Relaxed structures: I4/mmm In(101) on Fd-3m ZnAl2O4(100)

10 cells of In(101) on 3 of ZnAl2O4(100), with [1-3-1] along [011]; the film is strained by +3.0% and −0.7% in the plane and −1.7% along its normal. The learned potential PET-MAD placed the film on the substrate, for up to three pairs of terminations. DFT then relaxed up to 6 Å on each side of the interface, with the rest of the substrate held and the rest of the film rigid, and the same atoms of each slab alone.

The interface (Al54In50O108Zn27), relaxed in r2SCAN+rVV10:
239
Lattice="5.7 0 0 0 17.1001 0 0 0 44.8" pbc="T T F"
O 1.222 3.282 6.701
O 1.222 8.982 6.701
O 1.222 14.682 6.701
O 4.199 5.044 7.192
O 4.199 10.744 7.192
O 4.199 16.444 7.192
Al 5.586 4.091 7.281
Al 5.586 9.791 7.281
Al 5.586 15.491 7.281
Zn 2.373 2.898 8.088
Zn 2.373 8.599 8.088
Zn 2.373 14.299 8.088
Al 4.188 5.674 8.915
Al 4.188 11.374 8.915
Al 4.188 17.074 8.915
O 5.65 1.139 8.995
O 5.65 6.839 8.995
O 5.65 12.539 8.995
O 2.756 1.27 9.121
O 0.074 4.367 9.056
O 2.756 6.97 9.121
O 0.074 10.068 9.056
O 2.756 12.67 9.121
O 0.074 15.768 9.056
Al 1.321 0.015 9.341
O 2.735 4.435 9.282
Al 1.321 5.715 9.341
O 2.735 10.135 9.282
Al 1.321 11.415 9.341
O 2.735 15.835 9.282
Zn 5.686 2.701 10.123
Zn 5.686 8.401 10.123
Zn 5.686 14.101 10.123
O 4.08 0.008 10.985
O 4.08 5.708 10.985
O 4.08 11.408 10.985
O 1.575 0.033 11.129
Al 2.866 1.433 11.147
Al 2.852 4.278 11.147
O 1.575 5.733 11.129
Al 2.866 7.133 11.147
Al 2.852 9.978 11.147
O 1.575 11.433 11.129
Al 2.866 12.833 11.147
Al 2.852 15.678 11.147
O 4.114 2.848 11.247
O 4.114 8.548 11.247
O 4.114 14.248 11.247
O 1.579 2.838 11.255
O 1.579 8.538 11.255
O 1.579 14.238 11.255
Zn 5.621 0 12.161
Zn 5.621 5.7 12.161
Zn 5.621 11.4 12.161
O 2.85 1.587 13.046
O 2.85 4.113 13.046
O 2.85 7.287 13.046
O 2.85 9.813 13.046
O 2.85 12.987 13.046
O 2.85 15.513 13.046
Al 1.425 2.85 13.16
Al 4.275 2.85 13.16
Al 1.425 8.55 13.16
Al 4.275 8.55 13.16
Al 1.425 14.25 13.16
Al 4.275 14.25 13.16
O 0 1.587 13.275
O 0 4.113 13.275
O 0 7.287 13.275
O 0 9.813 13.275
O 0 12.987 13.275
O 0 15.513 13.275
Zn 2.85 0 14.168
Zn 2.85 5.7 14.168
Zn 2.85 11.4 14.168
O 1.263 2.85 15.061
O 4.437 2.85 15.061
O 1.263 8.55 15.061
O 4.437 8.55 15.061
O 1.263 14.25 15.061
O 4.437 14.25 15.061
Al 0 1.425 15.176
Al 0 4.275 15.176
Al 0 7.125 15.176
Al 0 9.975 15.176
Al 0 12.825 15.176
Al 0 15.675 15.176
O 1.263 0 15.29
O 4.437 0 15.29
O 1.263 5.7 15.29
O 4.437 5.7 15.29
O 1.263 11.4 15.29
O 4.437 11.4 15.29
Zn 2.85 2.85 16.183
Zn 2.85 8.55 16.183
Zn 2.85 14.25 16.183
O 0 1.263 17.076
O 0 4.437 17.076
O 0 6.963 17.076
O 0 10.137 17.076
O 0 12.663 17.076
O 0 15.837 17.076
Al 1.425 0 17.191
Al 4.275 0 17.191
Al 1.425 5.7 17.191
Al 4.275 5.7 17.191
Al 1.425 11.4 17.191
Al 4.275 11.4 17.191
O 2.85 1.263 17.305
O 2.85 4.437 17.305
O 2.85 6.963 17.305
O 2.85 10.137 17.305
O 2.85 12.663 17.305
O 2.85 15.837 17.305
Zn 0 2.85 18.198
Zn 0 8.55 18.198
Zn 0 14.25 18.198
O 1.587 0 19.092
O 4.113 0 19.092
O 1.587 5.7 19.092
O 4.113 5.7 19.092
O 1.587 11.4 19.092
O 4.113 11.4 19.092
Al 2.85 1.425 19.206
Al 2.85 4.275 19.206
Al 2.85 7.125 19.206
Al 2.85 9.975 19.206
Al 2.85 12.825 19.206
Al 2.85 15.675 19.206
O 1.587 2.85 19.321
O 4.113 2.85 19.321
O 1.587 8.55 19.321
O 4.113 8.55 19.321
O 1.587 14.25 19.321
O 4.113 14.25 19.321
Zn 0.002 11.34 20.203
Zn -0.001 17.045 20.188
Zn 0 5.709 20.262
O 2.851 1.581 21.098
O 2.846 4.113 21.119
O 2.865 7.281 21.125
O 2.869 9.815 21.12
O 2.849 12.986 21.108
O 2.846 15.513 21.109
O 5.685 1.58 21.233
Al 1.425 2.866 21.205
Al 4.261 2.865 21.199
Al 4.258 14.248 21.215
Al 1.419 14.261 21.209
Al 1.445 8.54 21.267
Al 4.29 8.531 21.253
O 5.687 12.989 21.262
O 5.69 4.082 21.361
O 0.025 7.296 21.388
O 0.007 9.802 21.377
O 5.669 15.496 21.357
Zn 2.976 11.396 22.23
Zn 2.961 17.097 22.202
Zn 2.94 5.702 22.295
Al 5.698 1.335 23.025
O 1.249 2.732 23.092
Al 0.007 12.785 23.075
O 1.25 14.218 23.082
O 4.41 2.751 23.168
O 1.319 8.575 23.175
O 4.441 8.557 23.219
O 4.415 14.186 23.203
O 4.524 0.008 23.32
Al 5.647 4.232 23.31
O 4.536 5.678 23.308
Al 5.692 9.974 23.306
O 1.313 11.431 23.314
O 4.545 11.436 23.346
Al 5.649 15.642 23.314
O 1.309 17.093 23.305
O 1.334 5.633 23.395
Al 5.696 7.096 23.355
Zn 2.815 2.471 24.217
Zn 2.858 8.597 24.419
Zn 2.755 14.212 24.378
Al 1.771 16.736 25.028
O 0.242 4.119 25.136
Al 1.635 11.296 25.085
Al 1.238 5.571 25.208
O 0.324 7.07 25.226
O 0.307 15.74 25.176
O 0.252 10.168 25.259
O 2.282 1.214 25.546
O 1.64 12.97 25.504
In 3.952 10.563 26.248
In 4.125 15.644 26.407
In 0.543 8.489 26.824
In 5.587 3.306 27.087
In 3.072 4.802 27.065
In 3.352 7.731 27.128
In 1.201 14.23 27.23
In 2.518 1.845 27.648
In 4.227 12.954 27.976
In 5.29 0.477 28.224
In 5.162 5.527 29.381
In 2.633 10.197 29.38
In 2.349 7.066 30.107
In 5.3 8.627 30.143
In 2.442 0.123 30.192
In 2.403 3.959 30.168
In 0.061 11.723 30.19
In 2.38 13.931 30.169
In 5.247 15.337 30.233
In 5.382 2.409 30.434
In 4.431 0.365 32.872
In 1.581 2.075 32.872
In 4.431 3.785 32.872
In 1.581 5.495 32.872
In 4.431 7.205 32.872
In 1.581 8.915 32.872
In 4.431 10.625 32.872
In 1.581 12.335 32.872
In 4.431 14.045 32.872
In 1.581 15.755 32.872
In 0.647 0.338 35.451
In 3.497 2.048 35.451
In 0.647 3.758 35.451
In 3.497 5.468 35.451
In 0.647 7.178 35.451
In 3.497 8.888 35.451
In 0.647 10.598 35.451
In 3.497 12.308 35.451
In 0.647 14.018 35.451
In 3.497 15.728 35.451
In 2.572 0.33 38.131
In 5.422 2.039 38.131
In 2.572 3.75 38.131
In 5.422 5.46 38.131
In 2.572 7.17 38.131
In 5.422 8.88 38.131
In 2.572 10.59 38.131
In 5.422 12.3 38.131
In 2.572 14.01 38.131
In 5.422 15.72 38.131

The strained slab of I4/mmm In(101) alone (In50), relaxed in r2SCAN+rVV10:
50
Lattice="5.7 0 0 0 17.1001 0 0 0 24" pbc="T T F"
In 0.472 0.473 6.679
In 3.323 2.183 6.678
In 0.472 3.895 6.679
In 3.319 5.604 6.676
In 0.467 7.314 6.678
In 3.316 9.023 6.679
In 0.468 10.733 6.678
In 3.317 12.446 6.679
In 0.468 14.153 6.681
In 3.319 15.864 6.682
In 2.384 0.475 9.37
In 5.234 2.182 9.369
In 2.382 3.893 9.368
In 5.228 5.603 9.369
In 2.377 7.31 9.369
In 5.227 9.022 9.369
In 2.377 10.73 9.369
In 5.228 12.44 9.369
In 2.379 14.152 9.371
In 5.232 15.861 9.37
In 4.329 0.465 11.99
In 1.479 2.175 11.99
In 4.329 3.885 11.99
In 1.479 5.595 11.99
In 4.329 7.305 11.99
In 1.479 9.015 11.99
In 4.329 10.725 11.99
In 1.479 12.435 11.99
In 4.329 14.145 11.99
In 1.479 15.855 11.99
In 0.545 0.438 14.569
In 3.395 2.148 14.569
In 0.545 3.858 14.569
In 3.395 5.568 14.569
In 0.545 7.278 14.569
In 3.395 8.988 14.569
In 0.545 10.698 14.569
In 3.395 12.408 14.569
In 0.545 14.118 14.569
In 3.395 15.828 14.569
In 2.47 0.429 17.25
In 5.319 2.139 17.25
In 2.47 3.849 17.25
In 5.319 5.559 17.25
In 2.47 7.269 17.25
In 5.319 8.979 17.25
In 2.47 10.689 17.25
In 5.319 12.399 17.25
In 2.47 14.109 17.25
In 5.319 15.819 17.25

The interface (Al54In50O108Zn27), relaxed in r2SCAN+rVV10:
239
Lattice="5.7 0 0 0 17.1001 0 0 0 44.8" pbc="T T F"
O 1.256 3.025 6.664
O 1.256 8.725 6.664
O 1.256 14.425 6.664
O 4.095 4.468 7.174
O 4.095 10.168 7.174
O 4.095 15.868 7.174
Al 5.627 3.745 7.34
Al 5.627 9.445 7.34
Al 5.627 15.145 7.34
Zn 2.728 3.066 7.806
Zn 2.728 8.767 7.806
Zn 2.728 14.467 7.806
O 5.605 1.133 8.843
O 5.605 6.833 8.843
O 5.605 12.533 8.843
Al 4.187 5.597 8.902
Al 4.187 11.297 8.902
Al 4.187 16.997 8.902
O 2.794 1.261 8.986
O 0.087 4.39 8.999
O 2.794 6.961 8.986
O 0.087 10.09 8.999
O 2.794 12.661 8.986
O 0.087 15.79 8.999
Al 1.339 0.062 9.213
O 2.712 4.457 9.23
Al 1.339 5.763 9.213
O 2.712 10.157 9.23
Al 1.339 11.463 9.213
O 2.712 15.857 9.23
Zn 5.699 2.673 10.049
Zn 5.699 8.373 10.049
Zn 5.699 14.073 10.049
O 4.083 0.008 10.906
O 4.083 5.708 10.906
O 4.083 11.408 10.906
O 1.557 0.072 11.017
Al 2.865 1.448 11.031
O 1.557 5.772 11.017
Al 2.865 7.148 11.031
O 1.557 11.472 11.017
Al 2.865 12.848 11.031
Al 2.824 4.289 11.068
Al 2.824 9.99 11.068
Al 2.824 15.69 11.068
O 1.567 2.847 11.176
O 4.112 2.855 11.157
O 1.567 8.547 11.176
O 4.112 8.555 11.157
O 1.567 14.247 11.176
O 4.112 14.255 11.157
Zn 5.629 0.003 12.077
Zn 5.629 5.702 12.077
Zn 5.629 11.403 12.077
O 2.85 1.587 12.958
O 2.85 4.113 12.958
O 2.85 7.287 12.958
O 2.85 9.813 12.958
O 2.85 12.987 12.958
O 2.85 15.513 12.958
Al 1.425 2.85 13.072
Al 4.275 2.85 13.072
Al 1.425 8.55 13.072
Al 4.275 8.55 13.072
Al 1.425 14.25 13.072
Al 4.275 14.25 13.072
O 0 1.587 13.187
O 0 4.113 13.187
O 0 7.287 13.187
O 0 9.813 13.187
O 0 12.987 13.187
O 0 15.513 13.187
Zn 2.85 0 14.08
Zn 2.85 5.7 14.08
Zn 2.85 11.4 14.08
O 1.263 2.85 14.973
O 4.437 2.85 14.973
O 1.263 8.55 14.973
O 4.437 8.55 14.973
O 1.263 14.25 14.973
O 4.437 14.25 14.973
Al 0 1.425 15.088
Al 0 4.275 15.088
Al 0 7.125 15.088
Al 0 9.975 15.088
Al 0 12.825 15.088
Al 0 15.675 15.088
O 1.263 0 15.202
O 4.437 0 15.202
O 1.263 5.7 15.202
O 4.437 5.7 15.202
O 1.263 11.4 15.202
O 4.437 11.4 15.202
Zn 2.85 2.85 16.095
Zn 2.85 8.55 16.095
Zn 2.85 14.25 16.095
O 0 1.263 16.988
O 0 4.437 16.988
O 0 6.963 16.988
O 0 10.137 16.988
O 0 12.663 16.988
O 0 15.837 16.988
Al 1.425 0 17.103
Al 4.275 0 17.103
Al 1.425 5.7 17.103
Al 4.275 5.7 17.103
Al 1.425 11.4 17.103
Al 4.275 11.4 17.103
O 2.85 1.263 17.217
O 2.85 4.437 17.217
O 2.85 6.963 17.217
O 2.85 10.137 17.217
O 2.85 12.663 17.217
O 2.85 15.837 17.217
Zn 0 2.85 18.11
Zn 0 8.55 18.11
Zn 0 14.25 18.11
O 1.587 0 19.004
O 4.113 0 19.004
O 1.587 5.7 19.004
O 4.113 5.7 19.004
O 1.587 11.4 19.004
O 4.113 11.4 19.004
Al 2.85 1.425 19.118
Al 2.85 4.275 19.118
Al 2.85 7.125 19.118
Al 2.85 9.975 19.118
Al 2.85 12.825 19.118
Al 2.85 15.675 19.118
O 1.587 2.85 19.233
O 4.113 2.85 19.233
O 1.587 8.55 19.233
O 4.113 8.55 19.233
O 1.587 14.25 19.233
O 4.113 14.25 19.233
Zn 0.001 0.018 20.108
Zn 0 5.683 20.107
Zn 5.696 11.399 20.109
O 2.845 1.578 21.03
O 2.845 4.122 21.03
O 2.85 7.28 21.032
O 2.851 9.825 21.037
O 2.852 12.973 21.037
O 2.851 15.519 21.031
Al 4.264 2.849 21.131
Al 1.426 2.85 21.146
Al 4.264 8.544 21.136
Al 1.441 8.555 21.131
Al 1.443 14.244 21.132
Al 4.264 14.254 21.135
O 0.001 1.593 21.23
O 0 4.107 21.228
O 0.018 7.295 21.19
O 0.011 9.803 21.214
O 0.013 12.996 21.214
O 0.018 15.503 21.187
Zn 2.909 0.005 22.203
Zn 2.906 5.693 22.208
Zn 2.899 11.399 22.225
O 4.417 2.851 23.041
Al 0.001 7.092 23.025
O 1.228 8.558 23.046
Al 0 15.706 23.02
Al 5.651 1.404 23.115
O 1.224 2.853 23.059
Al 5.648 4.296 23.11
O 4.448 8.511 23.079
Al 5.675 9.992 23.067
O 4.576 11.4 23.14
Al 5.676 12.806 23.066
O 1.229 14.242 23.052
O 4.448 14.285 23.078
O 4.533 5.732 23.203
O 4.534 17.067 23.201
O 1.265 0.01 23.318
O 1.262 5.68 23.329
O 1.293 11.402 23.482
Zn 2.827 2.864 24.225
Zn 2.819 8.374 24.308
Zn 2.825 14.414 24.317
Al 1.64 0.175 25.145
Al 2.211 11.401 25.133
Al 1.639 5.527 25.163
O 3.162 9.965 25.249
O 3.171 12.827 25.268
O 2.896 1.342 25.397
O 2.908 4.372 25.41
O 1.863 7.203 25.492
O 1.913 15.615 25.504
In 5.032 1.338 26.316
In 5.111 4.328 26.385
In 3.914 9.664 27.313
In 4.02 13.145 27.331
In 2.432 2.907 27.411
In 1.14 8.181 27.408
In 0.696 11.369 27.405
In 1.433 14.643 27.488
In 4.171 6.588 28.055
In 4.587 16.187 28.108
In 5.681 3.885 29.64
In 2.773 12.181 30.128
In 0.275 0.747 30.189
In 2.963 8.871 30.233
In 0.018 10.534 30.289
In 2.684 15.635 30.338
In 3.073 1.974 30.353
In 2.777 5.152 30.366
In 0.293 7.178 30.377
In 5.597 13.917 30.367
In 2.02 0.013 32.968
In 4.87 1.723 32.968
In 2.02 3.433 32.968
In 4.87 5.143 32.968
In 2.02 6.853 32.968
In 4.87 8.563 32.968
In 2.02 10.273 32.968
In 4.87 11.983 32.968
In 2.02 13.693 32.968
In 4.87 15.403 32.968
In 1.086 1.696 35.547
In 3.936 3.406 35.547
In 1.086 5.116 35.547
In 3.936 6.826 35.547
In 1.086 8.536 35.547
In 3.936 10.246 35.547
In 1.086 11.956 35.547
In 3.936 13.666 35.547
In 1.086 15.376 35.547
In 3.936 17.086 35.547
In 3.01 1.687 38.227
In 0.16 3.397 38.227
In 3.01 5.107 38.227
In 0.16 6.817 38.227
In 3.01 8.527 38.227
In 0.16 10.237 38.227
In 3.01 11.947 38.227
In 0.16 13.657 38.227
In 3.01 15.367 38.227
In 0.16 17.077 38.227
